Relaxed point defects in La2PtGe (P21/m)

Each is one defect in a periodic cell, named by the atoms that it adds and removes. Nearby atoms may have rearranged, and its site needn't be the most stable one. Unless it was free, the lattice is the bulk crystal's, which may come from another functional.

One interstitial H atom (Ge8HLa16Pt8), relaxed in r2SCAN with the lattice free:
33
Lattice="0 -8.8616 0 -3.2515 22.1539 -7.8894 5.7012 22.1539 -15.8671" pbc="T T T"
La 2.561 32.177 -20.271
La 2.561 36.597 -20.271
Pt 2.44 25.525 -18.198
Pt 2.469 29.956 -18.179
Ge 4.156 23.242 -17.514
Ge 4.156 27.809 -17.514
La 1.189 23.316 -16.53
La 1.189 27.735 -16.53
La 4.139 16.664 -15.281
La 4.066 21.095 -15.194
Ge 1.065 25.525 -14.253
Ge 1.041 21.095 -14.233
Pt 2.777 14.461 -13.57
Pt 2.777 18.866 -13.57
La -0.289 18.889 -12.333
La -0.289 23.3 -12.333
La 2.681 12.233 -11.466
La 2.71 16.664 -11.485
Pt -0.213 16.664 -10.259
Pt -0.348 21.095 -10.22
Ge 1.356 10.02 -9.544
Ge 1.356 14.446 -9.544
La -1.696 14.595 -8.577
La -1.696 18.732 -8.577
La 1.162 12.233 -7.257
La 1.229 7.802 -7.242
Ge -1.815 12.233 -6.307
Ge -1.731 7.802 -6.175
Pt -0.041 5.58 -5.56
Pt -0.041 10.024 -5.56
La -0.085 -1.059 -3.447
La -0.117 3.371 -3.436
H 0.279 -5.49 -1.034
